Relaxed structures: Fm-3m Pt(111) on P21/m Pt6Si5(001)

7 cells of Pt(111) on 2 of Pt6Si5(001), with [12-3] along [010]; the film is strained by −3.2% and −4.4% in the plane and +5.2% along its normal. The learned potential PET-MAD placed the film on the substrate, for up to three pairs of terminations. DFT then relaxed up to 6 Å on each side of the interface, with the rest of the substrate held and the rest of the film rigid, and the same atoms of each slab alone.

The interface (Pt66Si20), relaxed in r2SCAN+rVV10:
86
Lattice="-7.0362 0 0 -3.5181 -6.1741 0 0 0 40.96" pbc="T T F"
Pt -7.907 -3.533 6.685
Pt -4.389 -3.533 6.685
Si -6.147 -1.994 6.675
Si -2.629 -1.994 6.675
Pt -9.669 -5.85 7.112
Pt -6.151 -5.85 7.112
Pt -4.397 -1.39 8.635
Pt -0.879 -1.39 8.635
Si -7.91 -5.225 8.682
Si -4.391 -5.225 8.682
Pt -6.152 -3.668 8.982
Pt -2.634 -3.668 8.982
Si -6.156 -1.727 10.337
Si -2.638 -1.727 10.337
Pt -4.399 -0.176 11.143
Pt -0.881 -0.176 11.143
Si -6.157 -4.484 11.18
Si -2.639 -4.484 11.18
Pt -6.157 -1.902 12.736
Pt -2.639 -1.902 12.736
Pt -7.916 -4.231 12.811
Pt -4.398 -4.231 12.811
Si -4.398 -0.448 13.64
Si -0.88 -0.448 13.64
Si -6.157 -3.55 14.499
Si -2.639 -3.55 14.499
Pt -7.914 -4.978 15.482
Pt -4.399 -4.969 15.504
Pt -6.151 -1.228 15.469
Pt -2.654 -1.232 15.492
Si -7.915 -2.665 16.447
Si -4.4 -2.552 16.52
Si -9.699 -5.731 17.281
Si -6.104 -5.77 17.356
Pt -7.889 -4.372 18.183
Pt -4.404 -4.183 18.181
Pt -6.334 -1.972 18.222
Pt -2.42 -1.965 18.267
Pt -9.779 -5.894 19.699
Si -4.396 -1.563 19.667
Pt -6.015 -5.914 19.813
Si -7.818 -1.611 20.215
Si -4.322 -4.179 20.538
Si -7.921 -4.612 20.551
Pt -4.623 -2.231 21.894
Pt -7.146 -3.088 22.089
Pt -2.625 -4.048 22.217
Pt -2.144 -1.363 22.192
Pt -6.651 -0.511 22.308
Pt -5.183 -4.908 22.55
Pt -7.673 -5.824 22.569
Pt -6.161 -2.091 24.588
Pt -8.688 -2.959 24.651
Pt -3.649 -1.224 24.746
Pt -9.194 -5.613 24.818
Pt -4.154 -3.828 24.77
Pt -1.141 -0.335 24.79
Pt -6.681 -4.702 24.878
Pt -3.136 -2.699 27.12
Pt -7.656 -1.823 27.101
Pt -5.147 -0.942 27.137
Pt -3.64 -5.345 27.161
Pt -8.172 -4.453 27.174
Pt -5.653 -3.566 27.155
Pt -2.631 -0.058 27.175
Pt -7.636 -5.934 29.518
Pt -5.122 -5.052 29.518
Pt -2.61 -4.17 29.518
Pt -7.133 -3.288 29.518
Pt -4.62 -2.406 29.518
Pt -2.107 -1.524 29.518
Pt -6.63 -0.642 29.518
Pt -9.138 -5.647 31.893
Pt -6.625 -4.765 31.893
Pt -4.112 -3.883 31.893
Pt -8.636 -3.001 31.893
Pt -6.123 -2.119 31.893
Pt -3.61 -1.237 31.893
Pt -1.097 -0.355 31.893
Pt -3.606 -5.356 34.319
Pt -8.129 -4.474 34.319
Pt -5.616 -3.592 34.319
Pt -3.103 -2.71 34.319
Pt -7.626 -1.828 34.319
Pt -5.114 -0.946 34.319
Pt -2.6 -0.064 34.319

The strained slab of Fm-3m Pt(111) alone (Pt42), relaxed in r2SCAN+rVV10:
42
Lattice="-7.0362 0 0 -3.5181 -6.1741 0 0 0 25.6" pbc="T T F"
Pt -6.203 -6.05 6.818
Pt -3.69 -5.167 6.817
Pt -8.213 -4.285 6.817
Pt -5.701 -3.403 6.817
Pt -3.188 -2.522 6.818
Pt -7.711 -1.639 6.817
Pt -5.198 -0.757 6.818
Pt -5.007 -5.426 9.24
Pt -9.53 -4.544 9.24
Pt -7.018 -3.662 9.24
Pt -4.505 -2.78 9.24
Pt -1.992 -1.898 9.24
Pt -6.515 -1.016 9.24
Pt -4.002 -0.134 9.24
Pt -6.289 -5.782 11.626
Pt -3.776 -4.9 11.626
Pt -8.299 -4.018 11.626
Pt -5.786 -3.136 11.626
Pt -3.273 -2.254 11.626
Pt -7.797 -1.372 11.626
Pt -5.284 -0.49 11.626
Pt -7.607 -6.032 14.023
Pt -5.094 -5.149 14.023
Pt -2.581 -4.268 14.023
Pt -7.104 -3.386 14.023
Pt -4.591 -2.503 14.023
Pt -2.078 -1.621 14.023
Pt -6.601 -0.739 14.023
Pt -9.109 -5.745 16.398
Pt -6.596 -4.863 16.398
Pt -4.083 -3.981 16.398
Pt -8.607 -3.099 16.398
Pt -6.094 -2.217 16.398
Pt -3.581 -1.335 16.398
Pt -1.068 -0.453 16.398
Pt -3.577 -5.454 18.824
Pt -8.1 -4.572 18.824
Pt -5.587 -3.689 18.824
Pt -3.074 -2.808 18.824
Pt -7.598 -1.925 18.824
Pt -5.085 -1.044 18.824
Pt -2.572 -0.161 18.824

The interface (Pt66Si20), relaxed in r2SCAN+rVV10:
86
Lattice="-7.0362 0 0 -3.5181 -6.1741 0 0 0 40.96" pbc="T T F"
Pt -7.912 -1.562 6.584
Pt -4.394 -1.562 6.584
Si -7.911 -5.386 6.706
Si -4.393 -5.386 6.706
Pt -6.153 -3.828 6.748
Pt -2.635 -3.828 6.748
Si -6.154 -1.814 8.121
Si -2.636 -1.814 8.121
Si -6.157 -4.603 8.956
Si -2.639 -4.603 8.956
Pt -4.4 -0.195 9.046
Pt -0.882 -0.195 9.046
Pt -7.918 -4.189 10.629
Pt -4.399 -4.189 10.629
Pt -6.157 -1.91 10.555
Pt -2.639 -1.91 10.555
Si -4.398 -0.448 11.478
Si -0.88 -0.448 11.478
Si -6.157 -3.55 12.336
Si -2.639 -3.55 12.336
Pt -7.916 -4.956 13.349
Pt -4.398 -4.956 13.349
Pt -6.157 -1.218 13.301
Pt -2.639 -1.218 13.301
Si -7.916 -2.625 14.314
Si -4.398 -2.625 14.314
Si -9.675 -5.726 15.173
Si -6.157 -5.726 15.173
Pt -6.215 -1.954 16.027
Pt -2.576 -1.941 16.01
Pt -7.931 -4.276 16.087
Pt -4.379 -4.255 16.056
Pt -6.187 -5.942 17.605
Si -4.376 -1.655 17.613
Pt -9.647 -5.988 17.652
Si -0.914 -1.536 17.754
Si -4.38 -4.395 18.441
Si -7.913 -4.339 18.52
Pt -4.303 -2.429 19.815
Pt -7.998 -2.389 19.941
Si -6.13 -0.967 19.977
Pt -9.698 -4.742 20.084
Pt -6.095 -4.653 20.054
Si -2.722 -0.785 20.473
Pt -4.378 -4.664 22.333
Pt -6.382 -2.941 22.305
Pt -5.888 -0.281 22.256
Pt -8.898 -3.782 22.439
Pt -3.873 -2.023 22.426
Pt -1.338 -1.145 22.389
Pt -6.916 -5.565 22.461
Pt -5.405 -1.698 24.744
Pt -3.885 -6.113 24.759
Pt -8.409 -5.244 24.81
Pt -5.885 -4.348 24.801
Pt -3.385 -3.471 24.808
Pt -7.898 -2.598 24.789
Pt -2.873 -0.828 24.841
Pt -5.359 -5.758 27.188
Pt -2.851 -4.879 27.172
Pt -7.368 -3.997 27.19
Pt -4.859 -3.109 27.168
Pt -2.342 -2.236 27.189
Pt -6.869 -1.348 27.154
Pt -4.362 -0.47 27.179
Pt -6.832 -5.436 29.547
Pt -4.319 -4.554 29.547
Pt -8.842 -3.672 29.547
Pt -6.33 -2.79 29.547
Pt -3.817 -1.908 29.547
Pt -1.304 -1.026 29.547
Pt -5.827 -0.144 29.547
Pt -3.812 -6.031 31.923
Pt -8.335 -5.149 31.923
Pt -5.822 -4.267 31.923
Pt -3.309 -3.385 31.923
Pt -7.832 -2.503 31.923
Pt -5.319 -1.621 31.923
Pt -2.806 -0.739 31.923
Pt -5.315 -5.74 34.349
Pt -2.802 -4.858 34.349
Pt -7.326 -3.976 34.349
Pt -4.813 -3.094 34.349
Pt -2.3 -2.212 34.349
Pt -6.823 -1.33 34.349
Pt -4.31 -0.448 34.349

The interface (Pt66Si20), relaxed in r2SCAN+rVV10:
86
Lattice="-7.0362 0 0 -3.5181 -6.1741 0 0 0 43.2" pbc="T T F"
Si -6.152 -2.916 7.576
Si -2.634 -2.916 7.576
Si -9.671 -5.461 8.146
Si -6.153 -5.461 8.146
Pt -4.393 -1.258 8.161
Pt -0.875 -1.258 8.161
Pt -7.918 -5.247 9.87
Pt -4.4 -5.247 9.87
Pt -6.155 -2.849 9.947
Pt -2.637 -2.849 9.947
Si -4.395 -1.377 10.71
Si -0.877 -1.377 10.71
Si -6.155 -4.529 11.608
Si -2.637 -4.529 11.608
Pt -7.916 -5.904 12.646
Pt -4.398 -5.904 12.646
Pt -6.157 -2.167 12.597
Pt -2.639 -2.167 12.597
Si -7.916 -3.573 13.61
Si -4.398 -3.573 13.61
Si -6.157 -0.5 14.469
Si -2.639 -0.5 14.469
Pt -6.157 -2.892 15.298
Pt -2.639 -2.892 15.298
Pt -7.916 -5.221 15.373
Pt -4.398 -5.221 15.373
Si -7.913 -2.611 16.936
Si -4.405 -2.608 16.944
Pt -6.166 -0.743 16.956
Pt -2.638 -0.747 16.959
Si -7.936 -5.371 17.776
Si -4.406 -5.378 17.793
Pt -7.934 -3.434 19.114
Pt -4.423 -3.443 19.121
Si -2.671 -1.895 19.323
Si -6.169 -1.911 19.428
Pt -9.681 -5.761 19.477
Pt -6.21 -5.742 19.456
Pt -0.914 -1.323 21.034
Pt -4.401 -1.338 21.086
Pt -2.628 -3.633 21.325
Si -7.916 -5.17 21.447
Pt -6.088 -3.722 21.404
Si -4.302 -5.277 21.776
Pt -2.727 -1.694 23.372
Pt -8.244 -6.103 23.57
Pt -7.778 -3.428 23.633
Pt -7.241 -0.816 23.616
Pt -5.757 -5.235 23.723
Pt -5.226 -2.535 23.675
Pt -3.25 -4.351 23.822
Pt -6.768 -2.296 26.044
Pt -4.244 -1.42 25.999
Pt -1.752 -0.534 26.016
Pt -9.778 -5.839 26.088
Pt -7.284 -4.942 26.063
Pt -4.761 -4.058 26.141
Pt -2.235 -3.158 26.061
Pt -1.213 -1.991 28.422
Pt -5.734 -1.119 28.431
Pt -3.228 -0.232 28.415
Pt -4.232 -5.53 28.465
Pt -8.756 -4.641 28.459
Pt -6.246 -3.759 28.459
Pt -3.723 -2.873 28.454
Pt -8.228 -6.117 30.814
Pt -5.715 -5.235 30.814
Pt -3.202 -4.353 30.814
Pt -7.725 -3.471 30.814
Pt -5.212 -2.589 30.814
Pt -2.7 -1.707 30.814
Pt -7.223 -0.825 30.814
Pt -9.731 -5.831 33.189
Pt -7.218 -4.949 33.189
Pt -4.705 -4.067 33.189
Pt -2.192 -3.185 33.189
Pt -6.715 -2.303 33.189
Pt -4.202 -1.421 33.189
Pt -1.689 -0.539 33.189
Pt -4.198 -5.539 35.615
Pt -8.721 -4.657 35.615
Pt -6.209 -3.775 35.615
Pt -3.696 -2.893 35.615
Pt -1.183 -2.011 35.615
Pt -5.706 -1.129 35.615
Pt -3.193 -0.247 35.615
